Relaxed structures from a DFT study of Ti(N(CH3)2)2(NH3)Cp adsorbed on N/Ti-terminated TiN(100)

They can include metastable forms and reference structures, such as a clean host or a free molecule. Learned potentials proposed many of the starting structures, and made any amorphous part.

A slab (C9H20N63Ti61, net moment 0.3 μB), relaxed in rev-vdW-DF2 with the first 60 atoms held:
153
Lattice="12.3329 0 0 -5.8037 10.882 0 0 0 25" pbc="T T F"
N 0.01 0 6
Ti 7.627 0.363 6
N 2.912 0.726 6
Ti 10.529 1.088 6
N 5.814 1.451 6
Ti 1.098 1.814 6
N 8.716 2.176 6
Ti 4 2.539 6
N -0.715 2.902 6
Ti 6.902 3.265 6
N 2.186 3.627 6
Ti 9.804 3.99 6
N 5.088 4.353 6
Ti 0.373 4.715 6
N 7.99 5.078 6
Ti 3.275 5.441 6
N -1.441 5.804 6
Ti 6.177 6.167 6
N 1.461 6.529 6
Ti -3.255 6.892 6
N 4.363 7.255 6
Ti -0.353 7.617 6
N 7.265 7.98 6
Ti 2.549 8.343 6
N -2.166 8.706 6
Ti 5.451 9.068 6
N 0.736 9.431 6
Ti -3.98 9.794 6
N 3.637 10.156 6
Ti -1.078 10.519 6
Ti 0.01 0 8.115
N 7.627 0.363 8.115
Ti 2.912 0.726 8.115
N 10.529 1.088 8.115
Ti 5.814 1.451 8.115
N 1.098 1.814 8.115
Ti 8.716 2.176 8.115
N 4 2.539 8.115
Ti -0.715 2.902 8.115
N 6.902 3.265 8.115
Ti 2.186 3.627 8.115
N 9.804 3.99 8.115
Ti 5.088 4.353 8.115
N 0.373 4.715 8.115
Ti 7.99 5.078 8.115
N 3.275 5.441 8.115
Ti -1.441 5.804 8.115
N 6.177 6.167 8.115
Ti 1.461 6.529 8.115
N -3.255 6.892 8.115
Ti 4.363 7.255 8.115
N -0.353 7.617 8.115
Ti 7.265 7.98 8.115
N 2.549 8.343 8.115
Ti -2.166 8.706 8.115
N 5.451 9.068 8.115
Ti 0.736 9.431 8.115
N -3.98 9.794 8.115
Ti 3.637 10.156 8.115
N -1.078 10.519 8.115
N 0.01 -0.001 10.238
Ti 7.637 0.327 10.248
N 2.916 0.722 10.243
Ti 10.514 1.063 10.232
N 5.819 1.448 10.241
Ti 1.095 1.818 10.216
N 8.712 2.17 10.242
Ti 3.996 2.539 10.216
N -0.72 2.897 10.245
Ti 6.905 3.262 10.221
N 2.185 3.628 10.24
Ti 9.806 3.989 10.218
N 5.088 4.352 10.242
Ti 0.378 4.722 10.22
N 7.992 5.075 10.242
Ti 3.27 5.45 10.221
N -1.436 5.806 10.242
Ti 6.177 6.165 10.223
Ti -3.253 6.885 10.215
Ti -0.333 7.632 10.229
N 7.262 7.981 10.241
N -2.165 8.704 10.239
Ti 5.428 9.074 10.226
Ti -3.981 9.794 10.215
Ti -1.055 10.507 10.229
N 1.467 6.543 10.259
N 4.355 7.262 10.26
N 0.736 9.43 10.259
N 3.637 10.154 10.259
Ti 2.541 8.378 10.408
Ti 0.031 0.002 12.227
Ti 2.908 0.724 12.23
Ti 5.807 1.464 12.228
Ti 8.715 2.192 12.231
Ti -0.707 2.905 12.231
Ti 2.195 3.611 12.232
Ti 5.089 4.339 12.233
Ti 7.987 5.077 12.237
Ti -1.458 5.797 12.23
Ti 7.279 7.98 12.227
Ti -2.185 8.697 12.226
Ti 1.441 6.485 12.27
Ti 4.404 7.224 12.266
N 7.621 0.394 12.379
N 10.554 1.114 12.354
N 1.1 1.813 12.389
N 3.999 2.535 12.392
N 6.902 3.265 12.394
N 9.804 3.989 12.391
N 0.372 4.712 12.399
N 3.281 5.423 12.354
N 6.178 6.163 12.401
N -3.254 6.886 12.393
N -0.373 7.601 12.35
N 5.477 9.063 12.35
Ti 0.695 9.436 12.405
N -3.98 9.791 12.394
Ti 3.671 10.176 12.406
N -1.109 10.528 12.353
N 2.552 8.333 12.543
H 1.771 5.762 14.478
H 4.404 6.464 14.516
Ti 2.468 8.682 14.591
N 0.51 9.431 14.618
N 3.847 10.257 14.616
H 6.6 0.651 14.722
H 8.406 1.09 14.728
H 4.91 0.106 14.908
H -0.231 7.451 14.878
H -1.479 8.729 14.928
H 5.435 8.858 14.866
H 5.935 10.574 14.904
H 10.146 1.403 14.963
C 0.16 10.747 15.149
C 9.326 0.689 15.172
C -0.432 8.476 15.211
C 5.132 9.859 15.196
C 2.302 6.226 15.314
C 3.691 6.598 15.336
H 9.193 0.665 16.274
H -0.392 8.502 16.32
H 5.102 9.871 16.307
H 0.245 10.804 16.257
C 1.889 6.052 16.658
C 4.097 6.644 16.693
N 2.364 9.131 16.818
H 0.888 5.764 16.978
H 5.097 6.897 17.044
H 1.573 9.726 17.08
H 3.209 9.581 17.179
H 2.276 8.231 17.316
C 2.996 6.293 17.5
H 2.995 6.234 18.588

A slab (C9H20N63Ti61), relaxed in rev-vdW-DF2 with the first 60 atoms held:
153
Lattice="12.3329 0 0 -5.8037 10.882 0 0 0 25" pbc="T T F"
N 0.01 0 6
Ti 7.627 0.363 6
N 2.912 0.726 6
Ti 10.529 1.088 6
N 5.814 1.451 6
Ti 1.098 1.814 6
N 8.716 2.176 6
Ti 4 2.539 6
N -0.715 2.902 6
Ti 6.902 3.265 6
N 2.186 3.627 6
Ti 9.804 3.99 6
N 5.088 4.353 6
Ti 0.373 4.715 6
N 7.99 5.078 6
Ti 3.275 5.441 6
N -1.441 5.804 6
Ti 6.177 6.167 6
N 1.461 6.529 6
Ti -3.255 6.892 6
N 4.363 7.255 6
Ti -0.353 7.617 6
N 7.265 7.98 6
Ti 2.549 8.343 6
N -2.166 8.706 6
Ti 5.451 9.068 6
N 0.736 9.431 6
Ti -3.98 9.794 6
N 3.637 10.156 6
Ti -1.078 10.519 6
Ti 0.01 0 8.115
N 7.627 0.363 8.115
Ti 2.912 0.726 8.115
N 10.529 1.088 8.115
Ti 5.814 1.451 8.115
N 1.098 1.814 8.115
Ti 8.716 2.176 8.115
N 4 2.539 8.115
Ti -0.715 2.902 8.115
N 6.902 3.265 8.115
Ti 2.186 3.627 8.115
N 9.804 3.99 8.115
Ti 5.088 4.353 8.115
N 0.373 4.715 8.115
Ti 7.99 5.078 8.115
N 3.275 5.441 8.115
Ti -1.441 5.804 8.115
N 6.177 6.167 8.115
Ti 1.461 6.529 8.115
N -3.255 6.892 8.115
Ti 4.363 7.255 8.115
N -0.353 7.617 8.115
Ti 7.265 7.98 8.115
N 2.549 8.343 8.115
Ti -2.166 8.706 8.115
N 5.451 9.068 8.115
Ti 0.736 9.431 8.115
N -3.98 9.794 8.115
Ti 3.637 10.156 8.115
N -1.078 10.519 8.115
N 0.01 0.003 10.243
Ti 7.618 0.35 10.226
N 2.912 0.726 10.239
Ti 10.526 1.089 10.217
N 5.814 1.45 10.236
Ti 1.093 1.817 10.219
N 8.718 2.179 10.242
Ti 4.004 2.54 10.215
N -0.712 2.909 10.24
Ti 6.907 3.264 10.215
N 2.18 3.632 10.239
Ti 9.819 4.013 10.224
N 5.085 4.357 10.239
N 7.992 5.082 10.233
Ti 3.253 5.452 10.222
Ti 6.178 6.168 10.217
Ti -3.228 6.889 10.228
N 4.361 7.258 10.235
N 7.269 7.98 10.242
Ti 2.526 8.329 10.229
Ti 5.449 9.076 10.216
Ti -3.974 9.791 10.229
N 3.631 10.153 10.242
Ti -1.074 10.504 10.22
Ti 0.363 4.756 10.253
N -1.44 5.808 10.27
N 1.46 6.531 10.27
N -2.156 8.695 10.266
N 0.729 9.414 10.265
Ti -0.346 7.588 10.391
Ti 0.013 0.001 12.237
Ti 2.909 0.742 12.225
Ti 5.806 1.471 12.224
Ti 8.702 2.17 12.226
Ti -0.715 2.887 12.228
Ti 2.192 3.618 12.225
Ti 5.095 4.355 12.224
Ti 7.969 5.076 12.224
Ti 4.383 7.263 12.223
Ti 7.252 7.984 12.227
Ti 3.653 10.166 12.229
N 9.779 3.968 12.328
N 3.304 5.436 12.331
N -3.277 6.896 12.339
N 2.567 8.357 12.338
Ti -2.191 8.723 12.291
Ti 0.748 9.456 12.29
N -1.086 10.545 12.335
N 7.625 0.367 12.407
N 10.528 1.091 12.393
N 1.098 1.815 12.392
N 4.001 2.546 12.394
N 6.901 3.266 12.391
N 0.38 4.681 12.393
Ti -1.469 5.793 12.432
N 6.177 6.172 12.396
Ti 1.492 6.53 12.432
N 5.45 9.076 12.394
N -3.98 9.8 12.409
N -0.352 7.615 12.569
H -2.288 9.682 14.399
H 0.361 10.351 14.391
N -1.756 5.676 14.611
N 1.794 6.564 14.612
H 10.17 3.599 14.657
H 3.132 4.923 14.66
H 8.499 5.202 14.735
H 3.85 7.124 14.739
Ti -0.266 7.256 14.735
H -0.436 4.014 14.819
H 1.414 4.476 14.817
H -3.451 6.951 14.773
H 2.689 8.487 14.775
C -1.453 4.326 15.098
C 2.163 5.23 15.099
C -3.103 5.966 15.1
C 2.845 7.454 15.103
C -1.515 9.277 15.055
C -0.123 9.629 15.052
H -1.572 4.232 16.198
H 2.308 5.202 16.199
H -3.152 5.911 16.209
H 2.911 7.429 16.212
C -1.787 8.627 16.289
C 0.432 9.187 16.283
H -2.757 8.259 16.611
H 1.463 9.325 16.598
H 0.296 5.01 16.726
N 0.049 5.995 16.833
C -0.603 8.621 17.053
H -0.809 6.034 17.387
H 0.788 6.435 17.386
H -0.498 8.218 18.059

A slab (C9H20N63Ti61), relaxed in rev-vdW-DF2 with the first 60 atoms held:
153
Lattice="12.3329 0 0 -5.8037 10.882 0 0 0 25" pbc="T T F"
N 0.01 0 6
Ti 7.627 0.363 6
N 2.912 0.726 6
Ti 10.529 1.088 6
N 5.814 1.451 6
Ti 1.098 1.814 6
N 8.716 2.176 6
Ti 4 2.539 6
N -0.715 2.902 6
Ti 6.902 3.265 6
N 2.186 3.627 6
Ti 9.804 3.99 6
N 5.088 4.353 6
Ti 0.373 4.715 6
N 7.99 5.078 6
Ti 3.275 5.441 6
N -1.441 5.804 6
Ti 6.177 6.167 6
N 1.461 6.529 6
Ti -3.255 6.892 6
N 4.363 7.255 6
Ti -0.353 7.617 6
N 7.265 7.98 6
Ti 2.549 8.343 6
N -2.166 8.706 6
Ti 5.451 9.068 6
N 0.736 9.431 6
Ti -3.98 9.794 6
N 3.637 10.156 6
Ti -1.078 10.519 6
Ti 0.01 0 8.115
N 7.627 0.363 8.115
Ti 2.912 0.726 8.115
N 10.529 1.088 8.115
Ti 5.814 1.451 8.115
N 1.098 1.814 8.115
Ti 8.716 2.176 8.115
N 4 2.539 8.115
Ti -0.715 2.902 8.115
N 6.902 3.265 8.115
Ti 2.186 3.627 8.115
N 9.804 3.99 8.115
Ti 5.088 4.353 8.115
N 0.373 4.715 8.115
Ti 7.99 5.078 8.115
N 3.275 5.441 8.115
Ti -1.441 5.804 8.115
N 6.177 6.167 8.115
Ti 1.461 6.529 8.115
N -3.255 6.892 8.115
Ti 4.363 7.255 8.115
N -0.353 7.617 8.115
Ti 7.265 7.98 8.115
N 2.549 8.343 8.115
Ti -2.166 8.706 8.115
N 5.451 9.068 8.115
Ti 0.736 9.431 8.115
N -3.98 9.794 8.115
Ti 3.637 10.156 8.115
N -1.078 10.519 8.115
N 0.012 -0.001 10.238
N 2.917 0.723 10.238
Ti 10.515 1.098 10.22
Ti 1.105 1.811 10.213
Ti 4.026 2.525 10.224
N -0.718 2.906 10.241
N 2.189 3.626 10.238
N 5.094 4.349 10.245
Ti 0.368 4.722 10.214
Ti 3.273 5.442 10.222
N -1.448 5.798 10.249
Ti 6.201 6.151 10.218
N 1.456 6.532 10.241
Ti -3.268 6.862 10.235
N 4.365 7.254 10.235
Ti -0.355 7.619 10.217
N 7.27 7.978 10.238
Ti 2.54 8.343 10.214
N -2.162 8.703 10.249
Ti 5.458 9.064 10.211
N 0.737 9.439 10.246
Ti -3.969 9.789 10.211
N 3.633 10.157 10.24
Ti -1.058 10.545 10.233
Ti 7.618 0.4 10.253
N 5.819 1.459 10.263
N 8.708 2.181 10.262
Ti 9.766 3.982 10.255
N 7.984 5.07 10.269
Ti 6.919 3.253 10.374
Ti 2.898 0.723 12.228
Ti -0.677 2.914 12.227
Ti 2.177 3.624 12.224
Ti 5.018 4.396 12.228
Ti -1.435 5.8 12.239
Ti 1.465 6.527 12.236
Ti 4.36 7.266 12.221
Ti 7.264 7.997 12.225
Ti -2.167 8.705 12.233
Ti 0.742 9.425 12.237
Ti 3.648 10.117 12.223
Ti -5.778 10.873 12.226
N 10.594 1.048 12.303
N 3.979 2.549 12.348
N 6.156 6.184 12.328
N 7.645 0.327 12.397
Ti 5.779 1.444 12.407
N 1.104 1.813 12.393
Ti 8.771 2.141 12.387
N 9.84 3.995 12.404
N 0.376 4.719 12.389
Ti 7.969 5.112 12.413
N 3.268 5.447 12.409
N -3.251 6.907 12.388
N -0.353 7.617 12.389
N 2.548 8.339 12.39
N 5.457 9.063 12.392
N -3.975 9.791 12.389
N -1.091 10.506 12.381
N 6.894 3.266 12.51
H 9.827 1.558 13.947
Ti 7.293 3.017 14.511
N 5.686 1.604 14.644
N 7.605 5.107 14.654
C 9.251 1.909 14.844
H 5.477 4.92 14.758
H 6.064 6.584 14.827
H 0.946 10.661 14.791
H 4.233 3.153 14.861
H 3.58 1.511 14.979
H -2.705 5.649 14.979
C 6.305 5.551 15.147
H -0.802 10.541 15.13
C 4.46 2.142 15.229
H -1.959 3.834 15.202
C 5.902 0.291 15.262
H 8.454 6.943 15.279
C 8.628 5.853 15.38
H 2.809 10.726 15.528
C 9.963 2.921 15.622
C 9.039 0.811 15.785
H 4.507 2.169 16.339
H 6.246 5.52 16.254
H 6.105 0.366 16.351
H 8.639 5.618 16.467
N 7.095 3.088 16.782
C 10.11 2.479 16.926
C 9.537 1.169 17.028
H 7.665 2.301 17.132
H 6.147 2.983 17.153
H 7.498 3.933 17.192
H 10.587 3.027 17.74
H 9.518 0.552 17.927

A slab (C9H20N63Ti61, net moment 0.9 μB), relaxed in rev-vdW-DF2 with the first 60 atoms held:
153
Lattice="12.3329 0 0 -5.8037 10.882 0 0 0 25" pbc="T T F"
N 0.01 0 6
Ti 7.627 0.363 6
N 2.912 0.726 6
Ti 10.529 1.088 6
N 5.814 1.451 6
Ti 1.098 1.814 6
N 8.716 2.176 6
Ti 4 2.539 6
N -0.715 2.902 6
Ti 6.902 3.265 6
N 2.186 3.627 6
Ti 9.804 3.99 6
N 5.088 4.353 6
Ti 0.373 4.715 6
N 7.99 5.078 6
Ti 3.275 5.441 6
N -1.441 5.804 6
Ti 6.177 6.167 6
N 1.461 6.529 6
Ti -3.255 6.892 6
N 4.363 7.255 6
Ti -0.353 7.617 6
N 7.265 7.98 6
Ti 2.549 8.343 6
N -2.166 8.706 6
Ti 5.451 9.068 6
N 0.736 9.431 6
Ti -3.98 9.794 6
N 3.637 10.156 6
Ti -1.078 10.519 6
Ti 0.01 0 8.115
N 7.627 0.363 8.115
Ti 2.912 0.726 8.115
N 10.529 1.088 8.115
Ti 5.814 1.451 8.115
N 1.098 1.814 8.115
Ti 8.716 2.176 8.115
N 4 2.539 8.115
Ti -0.715 2.902 8.115
N 6.902 3.265 8.115
Ti 2.186 3.627 8.115
N 9.804 3.99 8.115
Ti 5.088 4.353 8.115
N 0.373 4.715 8.115
Ti 7.99 5.078 8.115
N 3.275 5.441 8.115
Ti -1.441 5.804 8.115
N 6.177 6.167 8.115
Ti 1.461 6.529 8.115
N -3.255 6.892 8.115
Ti 4.363 7.255 8.115
N -0.353 7.617 8.115
Ti 7.265 7.98 8.115
N 2.549 8.343 8.115
Ti -2.166 8.706 8.115
N 5.451 9.068 8.115
Ti 0.736 9.431 8.115
N -3.98 9.794 8.115
Ti 3.637 10.156 8.115
N -1.078 10.519 8.115
N 0.01 0 10.239
Ti 7.614 0.395 10.239
N 2.916 0.726 10.241
Ti 10.521 1.099 10.225
Ti 1.099 1.81 10.219
Ti 4.029 2.532 10.227
N -0.718 2.906 10.245
N 2.187 3.624 10.244
Ti 9.773 3.987 10.238
Ti 0.365 4.717 10.222
Ti 3.272 5.44 10.216
N -1.446 5.801 10.244
Ti 6.193 6.145 10.223
N 1.456 6.529 10.241
Ti -3.27 6.864 10.228
N 4.364 7.253 10.241
Ti -0.354 7.618 10.223
N 7.267 7.977 10.237
Ti 2.54 8.342 10.215
N -2.164 8.705 10.249
Ti 5.459 9.066 10.213
N 0.736 9.437 10.243
Ti -3.975 9.792 10.218
N 3.634 10.157 10.24
Ti -1.059 10.548 10.231
N 5.82 1.459 10.259
N 8.712 2.18 10.268
N 5.094 4.348 10.269
N 7.986 5.071 10.252
Ti 6.915 3.259 10.394
Ti 2.901 0.727 12.233
Ti -0.7 2.907 12.246
Ti 2.166 3.624 12.232
Ti -1.43 5.805 12.239
Ti 1.46 6.528 12.236
Ti 4.355 7.27 12.226
Ti 7.257 7.991 12.23
Ti -2.168 8.707 12.231
Ti 0.74 9.417 12.235
Ti 3.648 10.128 12.222
Ti -5.79 10.876 12.229
N 10.558 1.059 12.34
Ti 5.018 4.393 12.289
N 6.158 6.189 12.34
N 7.644 0.334 12.359
Ti 5.801 1.438 12.414
N 1.099 1.811 12.397
Ti 8.796 2.143 12.355
N 3.974 2.544 12.352
N 9.832 3.995 12.351
N 0.372 4.719 12.393
Ti 7.994 5.108 12.398
N 3.265 5.445 12.41
N -3.248 6.915 12.357
N -0.355 7.62 12.392
N 2.547 8.34 12.39
N 5.452 9.063 12.391
N -3.978 9.793 12.387
N -1.09 10.506 12.367
N 6.912 3.267 12.497
H 8.822 0.903 14.446
Ti 7.019 3.256 14.468
N 5.729 1.429 14.624
H 11.309 1.877 14.591
N 7.942 5.226 14.596
H 3.687 0.828 14.834
H -2.394 4.54 14.811
H -2.59 6.333 14.816
H 6.126 6.319 14.798
H 7.606 7.324 14.786
H 1.389 10.772 14.83
H 3.965 2.597 14.855
H -0.311 10.213 14.877
C 9.101 1.792 15.022
C 9.297 5.365 15.138
C 7.174 6.351 15.123
C 6.185 0.147 15.175
C 4.387 1.632 15.166
C 10.478 2.147 15.244
H 5.21 4.757 16.143
C 8.392 2.196 16.221
H 9.292 5.365 16.244
H 7.217 6.391 16.233
H 6.199 0.154 16.285
H 4.38 1.566 16.279
N 5.867 3.992 16.315
H 7.429 1.804 16.545
C 10.593 2.775 16.487
H 5.347 3.248 16.786
H -0.825 3.191 16.907
H 6.575 4.338 16.97
C 9.317 2.808 17.089
H 9.091 3.211 18.077
